Relaxed structures: Fm-3m Au(111) on I-42m Ag2BaGeS4(100)

14 cells of Au(111) on 2 of Ag2BaGeS4(100), with [2-31] along [001]; the film is strained by +4.0% and +2.3% in the plane and −4.1% along its normal. The learned potential PET-MAD placed the film on the substrate, for up to three pairs of terminations. DFT then relaxed up to 6 Å on each side of the interface, with the rest of the substrate held and the rest of the film rigid, and the same atoms of each slab alone.

The interface (Ag28Au70Ba14Ge14S56), relaxed in r2SCAN+rVV10:
182
Lattice="0 8.0011 0 -13.6251 0 0 0 0 48" pbc="T T F"
S -12.39 2.613 6.898
S -5.578 2.613 6.898
S -8.054 5.387 6.899
S -1.241 5.387 6.899
Ge -6.815 4.001 8.089
Ge -0.003 4.001 8.089
Ag -10.371 2.575 8.296
Ag -3.558 2.575 8.296
Ag -10.072 5.416 8.297
Ag -3.26 5.416 8.297
Ba -13.621 7.997 8.33
Ba -6.809 7.997 8.33
S -8.172 2.768 9.425
S -1.36 2.768 9.425
S -12.269 5.232 9.424
S -5.457 5.232 9.424
S -11.53 1.252 10.399
S -4.718 1.252 10.399
S -8.907 6.751 10.399
S -2.095 6.751 10.399
Ag -6.853 1.869 11.624
Ag -0.04 1.869 11.624
Ag -13.59 6.132 11.626
Ag -6.777 6.132 11.626
Ge -10.219 0.001 11.67
Ge -3.406 0.001 11.67
Ba -10.217 4.003 11.714
Ba -3.405 4.003 11.714
S -8.925 1.251 12.969
S -2.113 1.251 12.969
S -11.512 6.75 12.969
S -4.7 6.75 12.969
S -12.332 2.75 13.788
S -5.519 2.75 13.788
S -8.106 5.252 13.788
S -1.293 5.252 13.788
Ba -6.813 0 15.082
Ba 0 0 15.082
Ag -10.219 2 15.082
Ag -3.406 2 15.082
Ge -6.813 4.001 15.082
Ge 0 4.001 15.082
Ag -10.219 6.001 15.082
Ag -3.406 6.001 15.082
S -8.106 2.75 16.375
S -1.293 2.75 16.375
S -12.332 5.252 16.375
S -5.519 5.252 16.375
S -11.512 1.251 17.195
S -4.7 1.251 17.195
S -8.925 6.75 17.195
S -2.113 6.75 17.195
Ge -10.219 0 18.488
Ge -3.406 0 18.488
Ag -6.813 2 18.488
Ag 0 2 18.488
Ba -10.219 4.001 18.488
Ba -3.406 4.001 18.488
Ag -6.813 6.001 18.488
Ag 0 6.001 18.488
S -8.925 1.251 19.781
S -2.113 1.251 19.781
S -11.512 6.75 19.781
S -4.7 6.75 19.781
S -12.332 2.75 20.601
S -5.519 2.75 20.601
S -8.106 5.252 20.601
S -1.293 5.252 20.601
Ba -6.813 0 21.894
Ba 0 0 21.894
Ag -10.219 2 21.894
Ag -3.406 2 21.894
Ge -6.813 4.001 21.894
Ge 0 4.001 21.894
Ag -10.219 6.001 21.894
Ag -3.406 6.001 21.894
S -8.106 2.75 23.188
S -1.293 2.75 23.188
S -12.332 5.252 23.188
S -5.519 5.252 23.188
S -11.512 1.251 24.007
S -4.7 1.251 24.007
S -8.925 6.75 24.007
S -2.113 6.75 24.007
Ag -6.856 1.549 25.279
Ag -0.06 1.497 25.263
Ba -10.199 3.996 25.291
Ba -3.417 3.984 25.289
Ag -13.565 6.34 25.284
Ag -6.77 6.45 25.254
Ge -10.223 7.999 25.332
Ge -3.416 7.988 25.321
S -8.953 1.292 26.616
S -2.137 1.253 26.624
S -11.453 6.706 26.626
S -4.705 6.735 26.606
S -1.299 5.214 27.373
S -12.086 2.543 27.506
S -5.369 2.514 27.502
S -8.148 5.149 27.559
Ge -13.502 3.934 28.462
Ge -6.6 3.965 28.616
Ba -0.042 7.905 28.628
Ba -6.978 7.944 28.664
Ag -3.015 4.408 29.461
Ag -9.751 5.135 29.522
Ag -4.063 1.671 29.566
Ag -10.791 2.104 29.642
S -5.215 5.446 29.578
S -1.249 2.671 29.715
S -12.258 5.291 29.744
S -7.77 2.793 30.154
Au -6.123 1.769 31.732
Au -12.22 0.861 31.795
Au -4.086 7.915 31.762
Au -1.354 0.261 31.905
Au -9.441 1.341 31.917
Au -11.194 3.681 31.947
Au -8.336 4.541 31.923
Au -13.177 6.082 31.919
Au -10.251 6.664 31.897
Au -3.51 2.829 32.018
Au -0.523 3.158 32.01
Au -5.395 5.162 31.977
Au -2.425 5.602 31.984
Au -7.457 7.244 31.96
Au -6.635 3.736 34.102
Au -7.645 0.988 34.164
Au -4.753 1.462 34.194
Au -1.839 2.013 34.224
Au -12.514 2.577 34.219
Au -9.553 3.158 34.182
Au -3.768 4.402 34.242
Au -0.804 4.865 34.224
Au -11.516 5.432 34.178
Au -5.717 6.692 34.22
Au -2.794 7.233 34.246
Au -13.441 7.729 34.206
Au -10.588 0.298 34.261
Au -8.628 6.021 34.255
Au -6.016 0.309 36.475
Au -3.096 0.881 36.475
Au -0.176 1.452 36.475
Au -10.882 2.024 36.475
Au -7.962 2.595 36.475
Au -5.042 3.167 36.475
Au -2.123 3.738 36.475
Au -12.828 4.31 36.475
Au -9.908 4.881 36.475
Au -6.989 5.453 36.475
Au -4.069 6.024 36.475
Au -1.149 6.596 36.475
Au -11.855 7.168 36.475
Au -8.935 7.739 36.475
Au -1.47 0.3 38.745
Au -12.175 0.872 38.745
Au -9.256 1.443 38.745
Au -6.336 2.015 38.745
Au -3.416 2.586 38.745
Au -0.497 3.158 38.745
Au -11.202 3.729 38.745
Au -8.282 4.301 38.745
Au -5.363 4.872 38.745
Au -2.443 5.444 38.745
Au -13.149 6.015 38.745
Au -10.229 6.587 38.745
Au -7.309 7.158 38.745
Au -4.389 7.73 38.745
Au -10.548 0.293 41.06
Au -7.629 0.865 41.06
Au -4.709 1.436 41.06
Au -1.789 2.008 41.06
Au -12.495 2.579 41.06
Au -9.575 3.151 41.06
Au -6.655 3.722 41.06
Au -3.736 4.294 41.06
Au -0.816 4.865 41.06
Au -11.521 5.437 41.06
Au -8.602 6.008 41.06
Au -5.682 6.58 41.06
Au -2.763 7.151 41.06
Au -13.468 7.723 41.06

The strained slab of Fm-3m Au(111) alone (Au70), relaxed in r2SCAN+rVV10:
70
Lattice="0 8.0011 0 -13.6251 0 0 0 0 22.4" pbc="T T F"
Au -1.464 0.331 6.644
Au -12.17 0.903 6.644
Au -9.25 1.474 6.644
Au -6.331 2.046 6.644
Au -3.411 2.617 6.644
Au -0.491 3.189 6.644
Au -11.197 3.76 6.644
Au -8.277 4.332 6.644
Au -5.357 4.903 6.644
Au -2.438 5.475 6.644
Au -13.143 6.046 6.644
Au -10.223 6.618 6.644
Au -7.304 7.189 6.644
Au -4.384 7.761 6.644
Au -10.54 0.323 8.934
Au -7.62 0.895 8.934
Au -4.701 1.466 8.934
Au -1.781 2.038 8.934
Au -12.486 2.609 8.934
Au -9.567 3.181 8.934
Au -6.647 3.752 8.934
Au -3.727 4.324 8.934
Au -0.808 4.895 8.934
Au -11.513 5.467 8.934
Au -8.593 6.038 8.934
Au -5.674 6.61 8.934
Au -2.754 7.181 8.934
Au -13.46 7.753 8.934
Au -5.995 0.317 11.198
Au -3.075 0.888 11.198
Au -0.155 1.46 11.198
Au -10.861 2.031 11.198
Au -7.941 2.603 11.198
Au -5.021 3.174 11.198
Au -2.102 3.746 11.198
Au -12.807 4.317 11.198
Au -9.887 4.889 11.198
Au -6.968 5.46 11.198
Au -4.048 6.032 11.198
Au -1.128 6.603 11.198
Au -11.834 7.175 11.198
Au -8.914 7.746 11.198
Au -1.449 0.308 13.469
Au -12.154 0.879 13.469
Au -9.235 1.451 13.469
Au -6.315 2.022 13.469
Au -3.395 2.594 13.469
Au -0.476 3.165 13.469
Au -11.181 3.737 13.469
Au -8.261 4.308 13.469
Au -5.342 4.88 13.469
Au -2.422 5.451 13.469
Au -13.128 6.023 13.469
Au -10.208 6.594 13.469
Au -7.288 7.166 13.469
Au -4.369 7.737 13.469
Au -10.527 0.301 15.784
Au -7.608 0.872 15.784
Au -4.688 1.444 15.784
Au -1.768 2.015 15.784
Au -12.474 2.587 15.784
Au -9.554 3.158 15.784
Au -6.634 3.73 15.784
Au -3.715 4.301 15.784
Au -0.795 4.873 15.784
Au -11.501 5.444 15.784
Au -8.581 6.016 15.784
Au -5.661 6.587 15.784
Au -2.742 7.159 15.784
Au -13.447 7.73 15.784
